Relaxed structures: PbSn0.25Ti0.75O3/CaHfO3 on SrTiO3(001)

Each layer is strained to the substrate's lattice, and an alloy is one ordered cell. In a superlattice, the layers' middles were held while the interfaces relaxed.

A superlattice of the two layers (Ca11Hf11O72Pb13Sn3Ti10), relaxed in r2SCAN:
120
Lattice="5.524 0 0 0 5.524 0 0.0077 -0.0399 48.4644" pbc="T T T"
Hf 0.012 5.486 0.05
Ti 2.702 2.725 0.134
O 3.891 1.247 0.374
O 4.31 3.927 0.391
Ca 5.473 2.538 1.944
Ca 2.788 5.285 1.942
O 0.489 0.182 2.041
O 2.288 2.908 1.999
O 3.791 1.027 3.611
O 4.482 3.793 3.61
Hf 5.5 -0.001 4.055
Hf 2.781 2.753 4.055
O 1.08 1.666 4.482
O 1.677 4.423 4.461
Ca 2.691 0.249 6.044
O 3.319 2.56 6.057
Ca 0.067 3.015 6.051
O 4.963 5.321 6.064
O 1.07 1.689 7.641
O 1.692 4.451 7.641
Hf 5.524 0 8.08
Hf 2.762 2.762 8.08
O 3.832 1.073 8.518
O 4.454 3.835 8.518
O 0.55 0.196 10.1
Ca 5.468 2.506 10.1
O 2.212 2.958 10.1
Ca 2.818 5.268 10.1
O 3.832 1.073 11.681
O 4.454 3.835 11.681
Hf 5.524 0 12.119
Hf 2.762 2.762 12.119
O 1.07 1.689 12.558
O 1.692 4.451 12.558
Ca 2.706 0.256 14.139
O 3.312 2.566 14.139
Ca 0.056 3.018 14.139
O 4.974 5.328 14.139
O 1.073 1.682 15.694
O 1.683 4.445 15.72
Hf 5.516 0.009 16.147
Hf 2.759 2.758 16.151
O 3.819 1.064 16.58
O 4.449 3.838 16.604
O 0.539 0.229 18.155
Ca 5.45 2.534 18.208
O 2.214 2.922 18.163
Ca 2.808 5.256 18.184
O 3.849 1.117 19.743
O 4.42 3.879 19.8
Hf 0.022 0.013 20.145
Hf 2.718 2.744 20.174
O 1.757 4.533 20.371
O 0.961 1.805 20.589
O 5.239 5.33 22.226
Pb 2.753 0.079 22.286
O 3.139 2.778 22.278
Ca 5.513 2.924 22.371
O 1.193 1.635 23.997
O 1.586 4.262 24.087
Ti 2.801 2.787 24.219
Sn 0.004 0.025 24.256
O 3.896 1.201 24.416
O 4.337 3.884 24.427
O 2.604 2.669 26.297
Pb 0.026 2.863 26.334
O 0.168 5.449 26.316
Pb 2.791 0.139 26.362
O 4.156 1.317 28.208
O 4.135 4.081 28.203
Ti 0.025 0.066 28.286
Ti 2.751 2.838 28.268
O 1.428 1.27 28.365
O 1.335 4.033 28.358
O 5.423 5.437 30.249
Pb 2.794 0.114 30.266
O 2.855 2.678 30.293
Pb 5.484 2.848 30.261
Sn 5.527 -0.015 32.313
O 3.866 1.156 32.347
O 1.174 1.645 32.29
Ti 2.765 2.747 32.313
O 4.356 3.848 32.337
O 1.663 4.337 32.28
O 2.72 2.755 34.345
Pb 2.758 -0.026 34.385
Pb 0.017 2.744 34.384
O 0.054 5.494 34.383
O 4.231 1.444 36.318
O 4.062 4.205 36.329
Ti 5.528 -0.021 36.351
O 1.47 1.276 36.373
Ti 2.766 2.741 36.351
O 1.302 4.037 36.384
Pb 2.775 -0.017 38.317
O 5.478 -0.013 38.319
Pb 5.515 2.737 38.318
O 2.813 2.726 38.358
O 1.166 1.655 40.344
O 1.676 4.35 40.337
Sn 0.011 -0.027 40.389
O 3.884 1.17 40.435
Ti 2.778 2.722 40.4
O 4.345 3.863 40.436
Pb 0.076 2.623 42.449
O 2.656 2.82 42.416
Pb 2.741 5.333 42.441
O 0.144 0.065 42.462
O 4.194 1.443 44.356
O 4.143 4.201 44.354
Ti 5.517 5.426 44.435
O 1.383 1.443 44.532
Ti 2.8 2.647 44.481
O 1.415 4.205 44.532
O 5.386 0.069 46.417
Pb 0.013 2.609 46.365
O 2.954 2.822 46.437
Pb 2.747 5.324 46.379
O 1.152 1.691 48.325
O 1.718 4.372 48.335
